Relaxed structures from a DFT study of the Σ49 (853)[-111] symmetric tilt grain boundary in diamond-cubic Si

They can include metastable forms and reference structures, such as a clean host or a free molecule. Learned potentials proposed many of the starting structures, and made any amorphous part.

The cleaved cell (Si220), relaxed in r2SCAN with forces of up to 0.21 eV/Å left:
220
Lattice="9.4297 0 0 3.1432 15.5582 0 0 0 43.4408" pbc="T T F"
Si 3.742 11.937 6.858
Si 6.083 15.209 7.006
Si 5.86 11.2 7.348
Si 5.069 3.707 7.419
Si 6.605 8.967 7.413
Si 9.838 4.32 7.582
Si 4.133 14.171 7.569
Si 2.706 3.568 7.948
Si 8.896 8.781 8.05
Si 6.8 13.203 8.029
Si 10.158 6.786 8.24
Si 3.02 7.21 8.181
Si 9.033 12.935 8.442
Si 3.388 1.365 8.617
Si 5.741 1.556 8.584
Si 9.927 10.822 8.892
Si 2.841 11.069 8.864
Si 5.931 5.121 9.214
Si 9.88 14.965 9.242
Si 3.626 5.26 9.325
Si 12.232 14.901 9.341
Si 3.581 8.976 9.643
Si 9.141 3.292 9.739
Si 5.923 9.016 9.687
Si 6.766 3.106 10.032
Si 3.533 12.819 10.291
Si 5.931 12.809 10.269
Si 9.108 7.058 10.444
Si 6.761 6.973 10.46
Si 0.409 1.175 10.639
Si 2.734 1.061 10.826
Si 6.709 10.759 11.107
Si 9.062 10.811 11.133
Si 9.831 4.93 11.286
Si 2.749 4.876 11.443
Si 9.058 14.634 11.536
Si 6.695 14.571 11.653
Si 2.814 8.754 11.861
Si 9.888 8.753 11.886
Si 3.576 2.79 12.171
Si 5.942 2.833 12.205
Si 2.78 12.551 12.496
Si 9.847 12.602 12.466
Si 3.591 6.689 12.692
Si 5.953 6.656 12.673
Si 9.046 0.785 12.849
Si 6.695 0.764 12.999
Si 3.574 10.487 13.288
Si 5.931 10.518 13.332
Si 6.74 4.602 13.516
Si 9.088 4.593 13.48
Si 3.553 14.32 13.812
Si 5.918 14.281 13.9
Si 6.718 8.437 14.063
Si 9.079 8.451 14.063
Si 9.858 2.48 14.239
Si 2.787 2.452 14.353
Si 9.057 12.288 14.711
Si 9.89 6.372 14.783
Si 6.698 12.245 14.795
Si 2.813 6.375 14.877
Si 5.91 0.441 15.219
Si 3.557 0.434 15.34
Si 2.793 10.194 15.492
Si 9.858 10.2 15.459
Si 3.606 4.267 15.58
Si 5.949 4.276 15.685
Si 12.195 13.968 16.023
Si 9.827 13.999 16.183
Si 3.57 8.127 16.276
Si 5.932 8.164 16.269
Si 9.074 2.109 16.418
Si 6.72 2.207 16.539
Si 9.077 6.031 16.918
Si 3.57 11.94 16.903
Si 6.726 6.081 16.969
Si 5.935 11.969 17.073
Si 0.43 0.085 17.42
Si 2.777 0.119 17.62
Si 9.913 3.936 17.566
Si 2.824 3.931 17.722
Si 9.068 9.888 17.658
Si 6.715 9.855 17.767
Si 9.801 7.747 18.33
Si 2.721 7.8 18.444
Si 9.065 13.731 18.483
Si 6.691 13.661 18.672
Si 5.93 1.885 18.753
Si 3.591 1.984 18.844
Si 3.548 5.708 19.031
Si 5.89 5.766 19.102
Si 2.806 11.613 19.118
Si 9.845 11.603 19.114
Si 9.015 3.535 19.613
Si 12.303 15.288 19.652
Si 3.572 9.509 19.834
Si 9.941 15.536 19.849
Si 6.713 3.746 19.877
Si 5.894 9.458 19.981
Si 8.963 7.271 20.452
Si 0.546 1.659 20.675
Si 6.612 7.342 20.685
Si 3.531 13.219 20.741
Si 2.726 2.551 21.01
Si 2.626 4.974 21.005
Si 9.766 5.165 21.027
Si 5.889 13.23 21.096
Si 8.876 11.095 21.198
Si 6.587 11.003 21.633
Si 9.824 9.033 21.663
Si 2.665 9.734 21.96
Si 6.512 4.139 22.174
Si 6.686 0.453 22.258
Si 8.812 1.473 22.654
Si 8.738 3.894 22.697
Si 5.81 6.293 22.68
Si 2.683 12.042 22.712
Si 3.471 6.116 22.864
Si 9.81 12.168 23.035
Si 5.696 2.329 23.319
Si 3.388 2.397 23.282
Si 6.588 14.172 23.415
Si 8.98 14.264 23.64
Si 2.714 8.183 23.693
Si 9.831 8.416 23.885
Si 6.723 10.489 24.109
Si 2.713 4.434 24.282
Si 2.651 0.586 24.515
Si 9.811 4.556 24.57
Si 9.062 10.515 24.551
Si 0.332 0.795 24.683
Si 6.595 6.637 24.878
Si 3.525 12.439 24.957
Si 5.897 12.5 25
Si 8.922 6.639 25.065
Si 6.612 2.73 25.487
Si 5.927 8.764 25.625
Si 8.977 2.744 25.75
Si 3.593 8.678 25.785
Si 9.731 14.531 25.899
Si 12.097 14.479 25.866
Si 5.849 4.847 26.24
Si 3.511 4.817 26.411
Si 2.754 10.772 26.511
Si 9.824 10.805 26.714
Si 3.464 0.958 26.751
Si 5.819 0.987 26.833
Si 2.743 6.93 27.143
Si 9.803 6.987 27.196
Si 6.641 12.79 27.292
Si 8.999 12.87 27.413
Si 2.68 3.019 27.654
Si 9.766 3.078 27.876
Si 6.684 9.053 27.885
Si 9.035 9.029 28.049
Si 3.474 14.788 28.125
Si 5.841 14.813 28.18
Si 6.662 5.205 28.413
Si 9.013 5.212 28.529
Si 3.518 11.076 28.755
Si 5.876 11.088 28.774
Si 6.608 1.297 29.026
Si 8.959 1.244 29.062
Si 5.882 7.272 29.248
Si 3.52 7.256 29.332
Si 2.728 13.124 29.638
Si 9.794 13.167 29.622
Si 5.837 3.412 29.691
Si 3.491 3.389 29.809
Si 2.739 9.32 30.16
Si 9.81 9.317 30.241
Si 6.637 15.123 30.42
Si 9.004 15.193 30.518
Si 2.726 5.464 30.649
Si 9.802 5.542 30.698
Si 6.654 11.401 31.03
Si 9.018 11.404 30.98
Si 2.669 1.644 31.13
Si 0.33 1.55 31.23
Si 6.658 7.591 31.474
Si 9.013 7.562 31.628
Si 6.607 3.74 31.842
Si 8.943 3.669 31.81
Si 3.52 13.407 31.898
Si 5.884 13.466 31.932
Si 3.504 9.589 32.384
Si 5.865 9.605 32.4
Si 5.871 5.77 32.749
Si 9.845 15.524 32.737
Si 3.512 5.755 32.846
Si 12.207 15.494 32.79
Si 9.813 11.674 33.176
Si 3.476 1.933 33.292
Si 5.837 2.099 33.304
Si 2.769 11.637 33.319
Si 2.749 7.785 33.753
Si 9.813 7.837 33.854
Si 9.708 3.939 33.976
Si 9.008 13.76 34.068
Si 2.68 4.005 34.201
Si 6.665 13.722 34.204
Si 6.679 9.89 34.645
Si 9.034 9.94 34.614
Si 2.785 0.409 34.931
Si 6.602 5.695 34.994
Si 8.965 5.928 35.023
Si 0.316 0.359 35.056
Si 6.279 3.164 35.37
Si 5.627 7.897 35.435
Si 3.862 12.156 35.481
Si 8.684 2.505 35.631
Si 6.153 11.985 35.749
Si 10.369 13.089 35.839
Si 3.893 2.421 36.041
Si 3.392 7.996 36.027
Si 2.693 10.265 36.042
Si 10.013 4.3 36.429
Si 2.902 14.072 36.456
Si 2.981 4.513 36.583
Si 9.991 10.875 36.557

The cleaved cell (Si220), relaxed in r2SCAN:
220
Lattice="9.4297 0 0 3.1432 15.5582 0 0 0 43.4408" pbc="T T F"
Si 3.628 12.044 6.708
Si 6.063 15.139 6.787
Si 10.478 6.124 6.922
Si 6.484 9.193 7.246
Si 5.75 11.411 7.215
Si 4.103 14.205 7.486
Si 9.28 13.27 7.558
Si 10.238 4.047 7.927
Si 6.962 13.249 7.883
Si 8.632 9.54 7.983
Si 2.921 3.367 8.075
Si 3.563 1.174 8.421
Si 2.641 7.068 8.413
Si 9.609 7.517 8.48
Si 6.236 5.356 8.72
Si 2.763 11.115 8.71
Si 9.847 11.343 8.759
Si 5.821 1.304 8.947
Si 3.929 5.202 9.025
Si 9.888 14.773 9.251
Si 12.23 14.829 9.301
Si 3.567 9.011 9.453
Si 5.953 8.984 9.577
Si 9.063 3.122 9.747
Si 6.714 3.284 9.745
Si 5.961 12.792 10.074
Si 3.585 12.761 10.193
Si 6.668 6.909 10.437
Si 0.465 1.058 10.564
Si 8.994 6.94 10.603
Si 2.818 1.001 10.677
Si 6.689 10.757 10.989
Si 9.047 10.783 10.953
Si 9.906 4.843 11.153
Si 2.837 4.857 11.164
Si 6.707 14.501 11.549
Si 9.066 14.549 11.495
Si 2.802 8.706 11.711
Si 9.876 8.755 11.797
Si 3.601 2.771 11.994
Si 5.957 2.793 11.98
Si 2.779 12.492 12.378
Si 9.847 12.51 12.387
Si 3.577 6.638 12.545
Si 5.922 6.645 12.624
Si 9.076 0.72 12.764
Si 6.715 0.733 12.852
Si 3.578 10.433 13.156
Si 5.931 10.488 13.213
Si 9.117 4.524 13.347
Si 6.758 4.556 13.344
Si 3.555 14.249 13.713
Si 5.917 14.229 13.786
Si 6.718 8.42 13.976
Si 9.082 8.434 13.97
Si 9.872 2.426 14.138
Si 2.802 2.423 14.192
Si 9.881 6.331 14.649
Si 9.053 12.227 14.619
Si 2.798 6.321 14.733
Si 6.697 12.199 14.692
Si 5.93 0.42 15.081
Si 3.573 0.401 15.19
Si 3.62 4.222 15.438
Si 2.794 10.136 15.364
Si 9.861 10.155 15.381
Si 5.966 4.219 15.526
Si 12.195 13.913 15.914
Si 3.571 8.069 16.141
Si 9.829 13.965 16.054
Si 5.934 8.127 16.168
Si 9.086 2.059 16.311
Si 6.73 2.166 16.421
Si 6.728 6.029 16.831
Si 9.076 5.977 16.786
Si 3.574 11.882 16.78
Si 5.936 11.921 16.965
Si 0.441 0.034 17.3
Si 9.925 3.891 17.446
Si 2.79 0.083 17.48
Si 2.838 3.885 17.586
Si 9.067 9.834 17.564
Si 6.713 9.808 17.668
Si 9.802 7.688 18.209
Si 2.723 7.742 18.313
Si 9.069 13.692 18.358
Si 6.696 13.624 18.544
Si 5.94 1.843 18.631
Si 3.602 1.941 18.714
Si 3.557 5.655 18.907
Si 5.899 5.711 18.975
Si 2.807 11.558 18.991
Si 9.847 11.562 18.997
Si 9.032 3.491 19.497
Si 12.313 15.243 19.529
Si 3.568 9.454 19.709
Si 9.95 15.494 19.726
Si 6.728 3.696 19.759
Si 5.891 9.403 19.872
Si 8.968 7.216 20.331
Si 0.561 1.611 20.555
Si 6.617 7.285 20.571
Si 3.534 13.171 20.608
Si 2.742 2.499 20.886
Si 2.64 4.918 20.883
Si 9.781 5.116 20.916
Si 5.892 13.193 20.965
Si 8.87 11.055 21.075
Si 9.816 8.988 21.536
Si 6.582 10.962 21.506
Si 2.657 9.684 21.832
Si 6.702 0.41 22.139
Si 6.531 4.083 22.058
Si 8.831 1.425 22.536
Si 8.757 3.843 22.583
Si 5.822 6.227 22.574
Si 2.677 12 22.573
Si 3.484 6.053 22.746
Si 9.807 12.131 22.909
Si 3.409 2.349 23.16
Si 5.717 2.281 23.215
Si 6.593 14.136 23.28
Si 8.985 14.232 23.522
Si 2.709 8.12 23.554
Si 9.827 8.354 23.756
Si 6.715 10.435 23.971
Si 2.734 4.376 24.177
Si 2.669 0.548 24.401
Si 9.055 10.461 24.4
Si 9.83 4.502 24.457
Si 0.349 0.759 24.567
Si 6.604 6.561 24.782
Si 3.519 12.406 24.81
Si 5.891 12.458 24.84
Si 8.931 6.579 24.955
Si 6.634 2.689 25.389
Si 5.921 8.695 25.48
Si 3.587 8.613 25.641
Si 9.002 2.701 25.651
Si 12.1 14.45 25.742
Si 9.735 14.517 25.786
Si 5.871 4.784 26.189
Si 3.529 4.757 26.314
Si 2.743 10.717 26.325
Si 9.816 10.758 26.549
Si 3.482 0.931 26.642
Si 5.837 0.975 26.761
Si 2.746 6.87 27.017
Si 9.806 6.918 27.091
Si 6.63 12.754 27.116
Si 8.985 12.822 27.242
Si 2.709 2.976 27.591
Si 6.679 8.975 27.732
Si 9.79 3.038 27.78
Si 9.028 8.982 27.874
Si 3.469 14.779 28.002
Si 5.834 14.772 28.031
Si 6.684 5.131 28.389
Si 9.042 5.156 28.471
Si 3.509 11.023 28.548
Si 5.864 11.026 28.546
Si 8.977 1.233 28.998
Si 6.622 1.303 28.976
Si 5.885 7.214 29.146
Si 3.526 7.191 29.204
Si 2.702 13.061 29.428
Si 9.777 13.123 29.435
Si 3.52 3.341 29.766
Si 5.87 3.396 29.789
Si 2.728 9.278 29.945
Si 9.806 9.275 30.046
Si 6.611 15.083 30.265
Si 8.98 15.131 30.354
Si 2.763 5.426 30.582
Si 9.819 5.458 30.655
Si 6.658 11.33 30.763
Si 9.014 11.357 30.78
Si 2.688 1.582 31.088
Si 0.334 1.587 31.177
Si 6.662 7.52 31.373
Si 9.018 7.533 31.425
Si 3.472 13.338 31.666
Si 5.828 13.351 31.656
Si 6.637 3.709 32.022
Si 8.991 3.676 31.975
Si 3.519 9.613 32.129
Si 5.865 9.591 32.146
Si 9.803 15.415 32.562
Si 12.18 15.4 32.557
Si 3.57 5.727 32.796
Si 5.96 5.83 32.896
Si 9.755 11.627 32.992
Si 2.713 11.605 33.102
Si 3.465 1.86 33.3
Si 5.815 1.885 33.378
Si 2.741 7.835 33.443
Si 9.819 7.868 33.595
Si 6.55 13.537 33.928
Si 8.903 13.685 33.868
Si 2.642 3.906 34.069
Si 9.737 3.979 34.166
Si 2.389 0.051 34.283
Si 8.968 9.906 34.407
Si 6.59 9.981 34.379
Si 0.149 0.252 34.859
Si 9.361 6.113 35.089
Si 6.878 6.103 35.209
Si 6.747 2.875 35.256
Si 5.634 8.082 35.339
Si 3.766 12.041 35.271
Si 6.067 11.944 35.587
Si 8.964 2.39 35.731
Si 3.296 8.059 35.746
Si 10.182 12.988 35.667
Si 3.515 4.955 35.903
Si 2.475 10.272 35.945
Si 12.164 13.936 36.182
Si 9.757 10.809 36.457
Si 5.761 4.516 36.578
Si 1.885 6.373 36.733
